Relaxed structures: amorphous In51Zn40Zr9 oxide

A learned potential made each cell by melting and quenching, and DFT then relaxed it at 0 K.

A cell of the glass, with its volume free (In22O58Zn17Zr4), relaxed in r2SCAN+rVV10:
101
Lattice="10.8825 0 0 0 10.8825 0 0 0 10.8825" pbc="T T T"
In 3.162 3.048 0.123
Zn 3.05 7.285 0.146
In 0.816 9.329 0.081
O 3.334 0.909 0.174
O 8.284 10.085 0.187
Zn 6.386 10.524 0.219
O 0.171 0.396 0.481
In 0.911 5.291 0.57
O 8.316 2.373 0.714
O 1.255 3.221 1.028
Zn 7.941 6.35 0.981
In 6.225 2.641 1.091
O 5.347 9.113 1.093
O 9.384 5.032 1.346
O 2.614 8.885 1.321
O 3.275 5.875 1.44
O 6.047 6.677 1.399
O 5.699 0.787 1.724
Zr 3.82 10.508 1.654
Zn 8.898 9.426 1.871
O 4.186 3.331 1.984
In 0.702 1.578 2.144
O 10.718 8.866 2.057
O 6.813 4.28 2.159
O 0.827 6.159 2.422
Zr 5 5.286 2.465
O 8.279 7.582 2.454
O 2.598 0.823 2.938
Zn 10.076 7.037 2.881
Zr 6.263 8.222 2.944
In 8.713 3.695 2.982
In 2.599 7.278 3.02
O 7.616 10.01 3.208
O 4.74 9.816 3.523
O 10.758 3.184 3.587
O 4.671 7.009 3.557
O 10.678 0.514 3.743
In 3.593 2.616 3.819
Zn 0.407 9.522 3.828
In 6.163 0.524 3.949
Zn 0.914 4.765 3.863
O 7.734 1.983 3.978
O 5.032 4.23 4.389
O 2.041 8.726 4.399
O 2.396 5.747 4.572
In 8.829 0.065 4.799
O 8.204 4.685 4.776
O 10.444 6.466 4.805
O 6.86 7.656 4.811
O 4.527 1.271 5.084
Zn 6.721 3.487 5.127
In 3.321 10.306 5.069
O 2.234 3.022 5.299
In 0.513 1.876 5.361
O 9.981 9.222 5.419
Zn 4.004 5.337 5.653
In 8.703 7.601 5.728
Zn 1.345 6.844 5.787
O 7.024 10.638 5.788
Zn 9.707 4.956 5.913
O 1.756 0.267 6.172
Zn 5.663 7.958 6.289
O 9.951 0.786 6.506
O 10.486 3.407 6.715
O 4.499 9.601 6.713
O 6.897 2.553 6.83
O 4.108 6.889 6.824
Zn 3.323 2.359 6.853
O 1.336 8.142 7.196
In 0.322 9.998 7.209
O 4.208 4.159 7.304
O 9.42 6.342 7.346
O 7.327 7.969 7.433
In 6.03 0.095 7.537
In 8.799 2.2 7.511
O 1.422 5.505 7.509
In 3.286 8.521 8.031
O 4.566 1.414 8.147
O 1.971 2.214 8.401
In 5.736 3.302 8.4
Zn 3.373 5.591 8.381
Zn 7.727 6.252 8.396
Zr 0.807 3.789 8.455
In 0.13 6.986 8.586
O 8.022 0.56 8.679
O 7.518 4.402 8.895
O 10.192 9.096 8.92
Zn 2.982 0.672 9.132
In 8.076 9.148 9.075
O 2.059 9.878 9.139
O 9.984 2.576 9.259
O 5.987 9.727 9.335
O 4.126 7.215 9.491
O 10.548 5.13 9.701
O 2.343 4.602 9.848
O 7.662 7.245 10.115
In 9.296 0.912 10.402
O 5.164 3.338 10.363
In 8.89 4.053 10.413
O 1.114 7.3 10.444
Zn 5.747 7.801 10.465

A cell of the glass, with its volume free (In22O58Zn17Zr4), relaxed in r2SCAN+rVV10:
101
Lattice="10.8497 0 0 0 10.8497 0 0 0 10.8497" pbc="T T T"
O 0.014 10.438 0.004
O 5.394 4.861 0.213
Zn 3.987 0.967 0.274
O 8.488 5.112 0.342
O 10.452 7.457 0.288
Zn 6.931 9.441 0.328
Zn 4.12 8.45 0.469
O 5.169 10.209 0.637
O 2.772 2.848 0.698
O 5.345 2.286 0.853
Zn 9.872 3.956 1.136
In 1.313 6.193 1.322
O 7.133 7.797 1.313
In 7.066 1.423 1.428
O 10.735 2.254 1.407
O 8.188 10.538 1.441
In 1.199 9.748 1.527
Zr 4.32 3.864 1.63
In 8.876 6.761 1.646
O 2.872 0.227 1.822
In 1.887 1.96 2.4
O 8.174 2.936 2.361
O 2.79 5.145 2.417
O 10.462 5.462 2.44
O 4.297 8.248 2.38
O 1.376 7.972 2.559
Zn 4.616 10.288 2.569
In 5.968 7.146 3.004
O 0.474 0.158 3.147
O 5.51 4.969 3.109
O 6.094 0.587 3.281
In 9.86 1.892 3.296
Zn 7.679 10.103 3.256
O 3.744 2.796 3.425
O 7.929 6.267 3.521
In 7.412 4.211 3.882
O 0.959 2.864 4.021
In 2.88 8.198 3.996
In 0.208 4.871 4.324
In 3.653 5.012 4.338
O 6.909 8.68 4.269
O 8.878 0.404 4.4
O 4.02 10.184 4.597
In 4.747 1.511 4.714
O 9.332 3.496 4.68
O 4.434 7.015 4.792
In 10.684 10.15 4.93
O 6.366 2.795 5.17
O 1.831 5.832 5.234
Zn 7.749 1.44 5.531
In 8.088 7.157 5.511
O 1.571 8.877 5.468
Zn 1.619 2.222 5.756
O 9.554 8.651 5.776
In 5.734 9.537 5.805
O 9.965 5.966 5.857
O 7.545 5.057 5.987
O 4.018 4.338 6.244
O 0.79 0.543 6.32
O 3.381 1.543 6.364
Zn 2.687 10.4 6.372
O 6.518 0.381 6.648
In 0.31 7.592 6.599
Zr 9.378 4.077 6.747
Zn 4.524 7.322 6.721
O 0.567 3.611 6.757
O 6.475 7.774 6.806
In 5.963 4.087 6.892
O 8.753 2.113 7.115
In 2.154 4.924 7.23
O 4.091 9.294 7.231
Zn 10.511 1.217 7.735
O 3.279 6.609 7.922
Zn 3.967 2.204 8.201
O 0.673 6.274 8.234
O 0.718 9.08 8.286
Zr 7.409 0.904 8.482
O 6.016 2.619 8.45
O 6.123 5.438 8.55
O 8.792 4.428 8.594
O 9.23 0.046 8.691
Zn 6.825 7.5 8.725
O 3.182 3.973 8.892
O 8.718 7.532 8.923
Zn 4.749 9.827 9.011
O 3.559 0.609 9.243
In 1.977 7.718 9.226
O 0.675 1.751 9.321
O 6.699 10.067 9.282
Zn 1.655 10.847 9.521
Zr 4.367 5.752 9.576
In 9.896 5.883 9.628
In 9.846 9.116 9.599
O 5.083 7.758 9.686
Zn 1.607 3.314 10.045
In 7.134 3.988 9.963
O 8.019 2.006 10.313
Zn 9.968 1.332 10.627
O 2.453 9.234 10.569
O 0.472 4.734 10.726
O 2.854 6.505 10.754

A cell of the glass, with its volume free (In22O58Zn17Zr4), relaxed in r2SCAN+rVV10:
101
Lattice="10.9307 0 0 0 10.9307 0 0 0 10.9307" pbc="T T T"
Zr 5.013 9.381 0.113
In 2.702 6.934 0.174
O 2.843 9.068 0.292
O 5.426 2.827 0.6
O 9.627 7.545 0.596
Zn 8.469 9.162 0.554
O 5.744 0.167 0.881
In 0.939 4.13 0.898
O 9.757 4.366 0.944
O 7.023 5.816 1.09
O 4.212 5.804 1.219
O 7.898 2.119 1.309
O 2.842 3.295 1.418
In 1.532 10.411 1.363
Zn 4.208 1.75 1.734
Zn 8.878 5.917 1.81
O 1.485 6.084 1.776
O 10.668 0.89 1.897
In 6.592 3.916 1.916
O 4.894 8.697 2.007
Zn 5.553 6.889 2.143
Zn 0.143 7.481 2.1
O 8.477 9.729 2.384
In 7.179 0.426 2.541
Zr 9.553 2.653 2.507
O 2.884 0.514 2.552
O 0.598 9.213 2.684
O 0.432 3.343 2.902
In 3.121 4.888 2.91
O 8.26 4.143 3.195
O 5.327 1.248 3.349
O 9.59 6.963 3.295
Zn 1.589 1.844 3.448
Zn 10.199 10.463 3.418
In 4.507 10.115 3.477
O 5.306 4.192 3.573
O 6.551 6.881 3.783
O 8.612 1.416 3.942
In 8.054 8.278 3.947
O 6.497 9.897 4.227
O 2.799 3.156 4.284
O 3.681 6.319 4.353
O 3.194 9.205 4.711
O 0.649 0.699 4.917
Zn 7.886 3.389 4.912
In 4.763 2.501 4.977
Zn 10.5 6.82 5.037
Zr 5.606 5.718 5.116
O 1.188 5.841 5.105
O 9.171 9.733 5.057
In 7.562 0.099 5.619
Zr 2.515 7.425 5.697
O 0.711 8.391 5.836
O 6.646 1.965 5.941
In 2.322 10.647 5.912
In 2.182 4.222 6.015
O 8.815 6.994 5.99
Zn 10.649 2.018 6.072
O 7.017 4.725 6.12
O 3.973 0.941 6.268
O 9.323 3.392 6.268
O 4.34 4.157 6.258
O 5.163 7.006 6.653
In 10.456 9.883 6.701
O 1.119 2.875 7.142
O 9.055 0.679 7.159
In 8.703 5.282 7.291
O 2.643 5.976 7.288
Zn 7.947 8.116 7.259
O 2.958 8.858 7.292
O 6.783 9.659 7.337
In 7.853 2.441 7.617
O 1.169 10.897 7.686
Zn 4.469 5.423 7.781
In 4.953 8.685 7.87
In 4.673 1.189 8.2
O 9.481 9.035 8.314
Zn 1.333 5.823 8.615
O 10.387 5.495 8.674
O 7.924 6.777 8.7
Zn 8.067 10.503 8.721
O 6.623 1.244 8.844
In 1.397 1.811 8.904
O 8.095 3.937 8.924
In 2.082 9.496 9.157
O 4.263 10.312 9.193
O 3.366 2.341 9.27
O 5.32 4.859 9.326
In 9.939 7.39 9.517
O 1.166 7.637 9.582
O 4.555 7.598 9.724
Zn 9.644 4.033 9.951
In 6.42 6.445 10.092
O 2.128 5.01 10.201
O 1.096 0.094 10.328
O 0.066 2.637 10.28
O 8.588 10.906 10.506
In 3.948 3.957 10.574
Zn 6.825 1.506 10.733
O 6.801 8.536 10.668
Zn 10.208 0.867 10.885

A cell of the glass, with its volume free (In22O59Zn18Zr4), relaxed in r2SCAN+rVV10:
103
Lattice="10.9344 0 0 0 10.9344 0 0 0 10.9344" pbc="T T T"
O 0.338 8.761 0.074
Zn 9.976 4.754 0.171
In 6.413 1.134 0.337
O 5.584 3.043 0.317
O 9.644 6.595 0.473
Zn 3.767 9.33 0.645
O 3.816 7.335 0.778
In 0.777 10.701 0.83
O 8.108 4.204 0.962
In 1.919 2.946 1.072
Zn 2.339 6.061 1.288
In 7.7 6.428 1.303
O 7.899 8.565 1.279
O 0.801 4.691 1.422
O 5.326 10.589 1.355
In 9.477 2.433 1.832
In 10.278 8.16 1.899
O 2.478 10.024 1.948
Zn 6.448 3.861 1.97
O 7.709 1.392 2.097
O 0.512 1.58 2.052
O 9.953 10.285 2.196
In 7.789 10.281 2.408
O 3.55 5.057 2.496
O 1.198 7.132 2.453
Zn 3.916 0.38 2.558
Zn 4.66 6.683 2.552
O 3.126 2.209 2.719
O 6.413 5.864 2.904
In 10.89 5.458 3.188
O 9.107 6.636 3.159
O 9.67 3.698 3.469
Zn 1.472 1.64 3.706
O 6.202 2.998 3.697
In 2.106 8.697 3.679
In 4.183 3.727 3.876
O 4.079 7.968 3.898
O 10.88 8.648 4.075
Zn 10.625 10.554 4.078
O 7.243 9.895 4.357
O 4.448 10.889 4.434
O 1.68 10.742 4.531
In 7.637 6.321 4.622
Zn 5.671 1.398 4.749
O 9.461 1.011 4.825
In 8.237 2.988 4.82
O 0.824 5.725 5.07
In 5.33 9.087 5.181
O 3.988 2.263 5.446
O 1.272 2.166 5.545
O 4.366 4.988 5.588
Zn 0.703 3.99 5.886
O 7.39 4.618 5.863
O 6.339 7.357 5.902
In 10.851 7.639 5.914
O 2.042 8.083 5.861
Zr 8.231 10.731 6.01
Zr 2.866 0.593 6.052
O 7.075 1.626 6.107
In 2.871 6.245 6.086
O 9.747 3.559 6.346
O 9.084 6.639 6.43
O 9.65 9.359 6.455
Zn 10.586 1.699 6.577
O 4.021 9.921 6.823
Zn 5.768 5.366 6.927
Zn 3.661 3.441 6.971
O 6.735 9.839 7.049
O 2.075 4.608 7.202
O 1.376 10.569 7.485
Zr 8.826 4.883 7.594
O 9.319 0.585 7.688
In 7.532 7.886 7.653
Zn 6.508 2.355 7.818
O 3.159 1.691 7.903
In 2.559 8.703 7.925
O 3.849 6.949 7.978
O 0.574 7.967 8.136
O 5.186 3.779 8.219
O 7.152 5.881 8.267
O 0.282 2.458 8.358
Zr 10.505 9.837 8.359
In 5.245 10.191 8.553
O 8.002 3.282 8.804
Zn 1.612 1.095 8.993
In 1.124 4.22 8.987
O 10.311 5.364 9.003
O 9.025 8.544 9.027
O 5.656 1.154 9.207
O 6.302 8.557 9.393
In 9.406 1.753 9.474
O 3.629 9.343 9.636
In 4.077 2.6 9.729
Zn 10.519 7.331 9.804
O 10.923 0.232 9.879
In 4.823 7.079 9.851
Zn 6.821 4.31 10.081
O 2.67 4.156 10.334
O 8.115 0.306 10.443
Zn 7.868 9.294 10.41
O 2.555 1.359 10.749
O 10.362 2.891 10.921
O 6.164 5.915 10.892

A cell of the glass, with its volume free (In22O58Zn17Zr4), relaxed in r2SCAN+rVV10:
101
Lattice="10.8557 0 0 0 10.8557 0 0 0 10.8557" pbc="T T T"
O 1.114 10.754 0.04
O 8.488 3.569 0.081
Zn 6.649 2.465 0.206
In 3.655 4.333 0.265
In 5.009 10.258 0.424
Zn 2.53 1.109 0.507
Zr 7.816 5.407 0.605
Zn 5.263 7.355 0.597
O 1.38 4.931 0.726
Zn 1.926 8.985 0.741
O 5.876 4.101 0.757
O 8.765 1.094 1.003
Zn 10.266 10.72 1.029
O 4.1 6.013 1.341
Zn 7.984 8.82 1.412
O 5.737 1.189 1.459
In 0.057 6.583 1.488
O 2.904 2.68 1.599
O 6.051 8.823 1.673
Zn 9.389 3.019 1.752
O 3.283 10.63 2.062
Zn 1.223 3.724 2.263
O 9.564 5.066 2.25
O 1.674 7.758 2.333
O 6.986 5.919 2.392
O 9.368 7.756 2.431
In 7.443 0.924 2.673
O 0.287 10.335 2.713
Zn 6.225 4.203 2.791
Zr 4.127 1.507 2.982
Zr 3.215 6.432 3.004
O 10.806 2.546 3.135
O 7.903 2.868 3.185
O 7.944 9.9 3.224
Zn 2.421 9.339 3.364
O 1.742 5.132 3.517
Zn 9.811 9.25 3.618
O 4.958 3.163 3.68
O 4.022 8.139 3.742
In 8.49 6.348 3.803
In 5.941 9.131 3.825
O 5.694 0.444 4.044
In 0.876 0.851 4.138
O 4.328 5.665 4.547
O 2.905 1.318 4.601
In 9.321 3.11 4.796
O 6.905 7.573 4.9
O 1.641 9.817 5.085
O 10.322 6.83 5.232
Zn 4.128 3.822 5.301
O 8.103 4.88 5.273
In 1.23 5.542 5.464
O 9.719 9.467 5.5
O 10.722 1.523 5.803
In 6.268 1.144 5.928
Zr 4.51 7.216 5.898
O 4.84 9.239 5.851
O 10.614 4.196 6.084
O 2.453 7.146 6.068
Zn 8.096 8.518 6.101
O 8.13 2.031 6.179
In 0.588 8.424 6.432
In 3.101 10.636 6.355
O 2.556 4.14 6.451
O 5.335 2.904 6.618
Zn 6.746 4.22 6.559
O 7.359 10.279 6.732
In 9.301 0.277 6.813
In 9.301 5.773 6.918
O 5.376 5.619 7.053
In 1.019 2.845 7.154
O 4.826 0.414 7.339
O 2.047 1.175 7.686
O 8.143 7.485 7.793
Zn 3.759 4.849 7.902
O 0.072 6.682 7.937
O 2.147 9.327 7.851
In 5.85 9.536 7.967
O 10.333 9.506 7.992
O 7.945 4.653 8.1
O 4.791 7.785 8.077
Zn 6.526 6.47 8.451
In 4.875 1.906 8.722
O 9.648 1.031 8.805
In 8.863 2.986 8.941
O 0.063 3.631 8.851
In 0.874 10.799 8.859
In 2.883 7.853 9.086
O 6.956 1.871 9.259
O 3.833 3.507 9.287
O 2.77 5.827 9.254
In 9.711 8 9.356
In 0.707 5.464 9.612
O 6.526 9.957 9.845
Zn 8.147 0.186 9.989
O 3.883 0.683 10.099
O 6.677 6.641 10.358
O 0.9 7.758 10.393
O 9.569 6.221 10.563
O 3.748 8.58 10.845
O 9.131 9.416 10.827

A cell of the glass, with its volume free (In22O56Zn17Zr3), relaxed in r2SCAN+rVV10:
98
Lattice="10.9239 0 0 0 10.9239 0 0 0 10.9239" pbc="T T T"
O 4.759 3.198 0.093
In 0.156 0.887 0.229
Zn 10.545 6.784 0.306
O 1.452 2.569 0.388
O 4.626 0.422 0.514
O 5.696 6.145 0.636
Zn 5.553 8.022 0.711
In 6.377 1.826 0.772
O 7.091 3.829 0.925
O 3.601 8.199 0.875
Zr 8.215 9.172 0.959
O 8.875 7.276 1.178
O 10.298 4.762 1.331
In 3.215 10.144 1.531
O 7.609 0.284 1.636
O 2.463 4.632 1.733
In 2.488 6.652 1.946
O 10.774 1.429 2.294
In 0.839 3.455 2.349
In 5.889 5.137 2.356
O 0.506 7.208 2.405
O 6.613 8.678 2.357
O 9.484 9.502 2.611
In 9.533 5.927 2.861
O 1.685 9.799 2.902
O 5.83 1.903 2.966
Zn 6.129 10.848 3
In 9.086 0.593 3.223
O 4.239 6.644 3.19
O 2.205 2.218 3.509
O 7.629 5.207 3.455
O 4.411 10.058 3.55
Zn 1.139 0.614 3.556
Zn 4.108 2.503 3.591
Zn 5.175 8.228 3.721
Zr 0.18 8.638 3.779
O 10.858 4.547 4.041
Zn 7.928 8.66 3.967
O 5.084 4.203 4.081
O 8.723 2.248 4.388
O 9.317 7.379 4.436
O 7.528 10.523 4.424
In 6.876 3.141 4.485
O 10.677 10.592 4.711
Zn 4.045 5.721 4.883
O 1.191 7.536 5.131
Zn 3.585 10.78 5.128
Zn 7.655 6.244 5.182
O 6.493 7.78 5.178
Zn 0.953 5.656 5.389
O 3.881 1.724 5.535
Zn 2.228 2.772 5.469
In 9.831 3.472 5.625
O 2.657 4.633 5.754
O 7.888 4.515 5.963
O 0.573 2.138 6.193
In 7.303 0.072 6.374
O 6.524 1.984 6.378
O 4.01 6.974 6.414
O 2.371 10.182 6.415
In 0.184 0.086 6.676
Zn 2.151 8.143 6.705
Zn 5.331 8.239 6.764
O 10.887 4.803 6.863
Zn 4.667 2.106 7.265
O 5.959 9.872 7.414
O 9.021 10.503 7.511
O 9.162 2.508 7.692
In 7.302 3.517 7.682
In 3.365 5.159 7.706
O 0.64 9.264 7.92
O 5.195 3.874 8.015
O 1.857 6.701 8.07
In 0.419 3.053 8.233
Zn 0.031 6.017 8.377
O 0.492 0.978 8.744
O 3.876 1.003 8.675
In 2.247 10.532 8.663
In 9.755 8.952 8.788
O 2.39 3.644 8.921
O 3.77 9.14 8.952
In 8.765 0.985 9.154
O 7.56 4.689 9.349
O 4.348 6.053 9.344
O 9.74 7.078 9.39
In 5.412 10.467 9.434
O 6.741 1.245 9.553
O 10.734 4.471 9.636
In 2.929 7.493 9.777
Zr 5.67 4.727 10.114
In 3.217 2.024 10.393
O 6.673 9.116 10.487
O 9.505 10.19 10.475
Zn 1.571 4.523 10.675
O 9.383 2.054 10.766
In 8.982 4.087 10.801
O 1.943 10.757 10.836
O 1.509 6.531 10.895
